Relaxed crystal structures

Ni27Si36N (Cm), no spin, relaxed in r2SCAN:
{"group": "Cm", "cell": {"a": 19.118, "b": 10.771, "c": 8.156, "beta": 105.48}, "sites": [["Ni", "2a", 0, 0, 0], ["Ni", "2a", 0.3233, 0, -0.0385], ["Ni", "2a", 0.6511, 0, -0.0461], ["Ni", "4b", -0.0113, 0.3431, -0.0422], ["Ni", "4b", 0.3118, 0.3215, -0.0418], ["Ni", "4b", 0.6579, 0.3283, -0.0447], ["Ni", "2a", 0.8893, 0, 0.0932], ["Ni", "2a", 0.3569, 0, 0.2631], ["Ni", "2a", 0.6848, 0, 0.257], ["Ni", "4b", 0.0212, 0.3217, 0.2583], ["Ni", "4b", 0.3553, 0.3361, 0.2636], ["Ni", "4b", 0.6911, 0.3306, 0.2561], ["Ni", "2a", 0.9501, 0, 0.6969], ["Ni", "2a", 0.2896, 0, 0.661], ["Ni", "2a", 0.6181, 0, 0.6537], ["Ni", "4b", 0.9555, 0.3288, 0.6607], ["Ni", "4b", 0.2852, 0.3324, 0.6588], ["Ni", "4b", 0.6189, 0.3413, 0.6508], ["Si", "2a", 0.0434, 0, 0.5766], ["Si", "2a", 0.3887, 0, 0.5552], ["Si", "2a", 0.7164, 0, 0.5497], ["Si", "4b", 0.0526, 0.329, 0.5495], ["Si", "4b", 0.3847, 0.3355, 0.558], ["Si", "4b", 0.7174, 0.3359, 0.5456], ["Si", "2a", 0.9282, 0, 0.3919], ["Si", "2a", 0.2584, 0, 0.3683], ["Si", "2a", 0.5852, 0, 0.3595], ["Si", "4b", 0.9234, 0.3302, 0.3703], ["Si", "4b", 0.2563, 0.3358, 0.3691], ["Si", "4b", 0.5868, 0.3523, 0.354], ["Si", "2a", 0.1299, 0, 0.0973], ["Si", "2a", 0.4517, 0, 0.1261], ["Si", "2a", 0.772, 0, 0.1059], ["Si", "4b", 0.1146, 0.3312, 0.1123], ["Si", "4b", 0.4398, 0.3128, 0.0862], ["Si", "4b", 0.7848, 0.3364, 0.1212], ["Si", "2a", 0.8513, 0, 0.8034], ["Si", "2a", 0.1979, 0, 0.8105], ["Si", "2a", 0.5256, 0, 0.7915], ["Si", "4b", 0.8607, 0.332, 0.8061], ["Si", "4b", 0.1887, 0.3323, 0.7893], ["Si", "4b", 0.5305, 0.3354, 0.8187], ["N", "2a", 0.0688, 0, 0.2353]]}

Ni27Si36N (Cm), no spin, relaxed in r2SCAN:
{"group": "Cm", "cell": {"a": 18.735, "b": 10.833, "c": 8.231, "beta": 104.67}, "sites": [["Ni", "2a", 0, 0, 0], ["Ni", "2a", 0.3291, 0, -0.0009], ["Ni", "2a", 0.6538, 0, -0.0115], ["Ni", "4b", -0.0056, 0.3516, -0.0064], ["Ni", "4b", 0.3216, 0.3205, -0.0082], ["Ni", "4b", 0.6656, 0.327, -0.0009], ["Ni", "2a", 0.8961, 0, 0.1254], ["Ni", "2a", 0.36, 0, 0.3001], ["Ni", "2a", 0.694, 0, 0.2894], ["Ni", "4b", 0.0263, 0.3218, 0.2939], ["Ni", "4b", 0.3629, 0.3353, 0.2945], ["Ni", "4b", 0.6875, 0.3395, 0.2959], ["Ni", "2a", 0.957, 0, 0.7019], ["Ni", "2a", 0.2928, 0, 0.6994], ["Ni", "2a", 0.627, 0, 0.6887], ["Ni", "4b", 0.9601, 0.3304, 0.6953], ["Ni", "4b", 0.2926, 0.3333, 0.6918], ["Ni", "4b", 0.6285, 0.3276, 0.7049], ["Si", "2a", 0.0665, 0, 0.653], ["Si", "2a", 0.3927, 0, 0.5905], ["Si", "2a", 0.7255, 0, 0.5792], ["Si", "4b", 0.0589, 0.3312, 0.5832], ["Si", "4b", 0.3926, 0.335, 0.5831], ["Si", "4b", 0.7234, 0.3346, 0.5845], ["Si", "2a", 0.9404, 0, 0.4128], ["Si", "2a", 0.2609, 0, 0.4091], ["Si", "2a", 0.5923, 0, 0.3955], ["Si", "4b", 0.9276, 0.3325, 0.4064], ["Si", "4b", 0.2605, 0.3296, 0.4], ["Si", "4b", 0.5889, 0.3503, 0.4072], ["Si", "2a", 0.1234, 0, 0.1231], ["Si", "2a", 0.4566, 0, 0.1659], ["Si", "2a", 0.7773, 0, 0.1262], ["Si", "4b", 0.1216, 0.3333, 0.1469], ["Si", "4b", 0.4547, 0.32, 0.1128], ["Si", "4b", 0.7888, 0.3346, 0.1611], ["Si", "2a", 0.8616, 0, 0.8353], ["Si", "2a", 0.2013, 0, 0.8545], ["Si", "2a", 0.5299, 0, 0.8175], ["Si", "4b", 0.8654, 0.3339, 0.8411], ["Si", "4b", 0.1985, 0.3387, 0.8416], ["Si", "4b", 0.5332, 0.3284, 0.8574], ["N", "2a", 0.0417, 0, 0.4235]]}

Ni27Si36C (Cm), no spin, relaxed in r2SCAN:
{"group": "Cm", "cell": {"a": 18.744, "b": 10.823, "c": 8.255, "beta": 104.54}, "sites": [["Ni", "2a", 0, 0, 0], ["Ni", "2a", 0.3282, 0, -0.0033], ["Ni", "2a", 0.653, 0, -0.0126], ["Ni", "4b", -0.0057, 0.3502, -0.0096], ["Ni", "4b", 0.3211, 0.3203, -0.0102], ["Ni", "4b", 0.6657, 0.3267, -0.0012], ["Ni", "2a", 0.8951, 0, 0.1216], ["Ni", "2a", 0.3598, 0, 0.2977], ["Ni", "2a", 0.6938, 0, 0.288], ["Ni", "4b", 0.0259, 0.3237, 0.2904], ["Ni", "4b", 0.3619, 0.3358, 0.2915], ["Ni", "4b", 0.688, 0.3382, 0.2941], ["Ni", "2a", 0.9561, 0, 0.7044], ["Ni", "2a", 0.2924, 0, 0.6969], ["Ni", "2a", 0.6263, 0, 0.687], ["Ni", "4b", 0.9594, 0.3301, 0.6925], ["Ni", "4b", 0.2923, 0.3329, 0.6899], ["Ni", "4b", 0.629, 0.3251, 0.7066], ["Si", "2a", 0.0668, 0, 0.653], ["Si", "2a", 0.3921, 0, 0.5871], ["Si", "2a", 0.7249, 0, 0.5775], ["Si", "4b", 0.0582, 0.3308, 0.579], ["Si", "4b", 0.3922, 0.336, 0.5796], ["Si", "4b", 0.7224, 0.3346, 0.5816], ["Si", "2a", 0.9401, 0, 0.4114], ["Si", "2a", 0.2604, 0, 0.4067], ["Si", "2a", 0.592, 0, 0.3942], ["Si", "4b", 0.9273, 0.3318, 0.4035], ["Si", "4b", 0.2606, 0.3299, 0.3995], ["Si", "4b", 0.5888, 0.3494, 0.4059], ["Si", "2a", 0.1234, 0, 0.1227], ["Si", "2a", 0.4559, 0, 0.1609], ["Si", "2a", 0.7764, 0, 0.1228], ["Si", "4b", 0.1211, 0.3329, 0.1458], ["Si", "4b", 0.4541, 0.3198, 0.1118], ["Si", "4b", 0.7886, 0.3345, 0.1598], ["Si", "2a", 0.8604, 0, 0.8346], ["Si", "2a", 0.2002, 0, 0.8514], ["Si", "2a", 0.5292, 0, 0.8152], ["Si", "4b", 0.8654, 0.3342, 0.8404], ["Si", "4b", 0.1987, 0.3399, 0.8419], ["Si", "4b", 0.5334, 0.3294, 0.8554], ["C", "2a", 0.0414, 0, 0.4214]]}
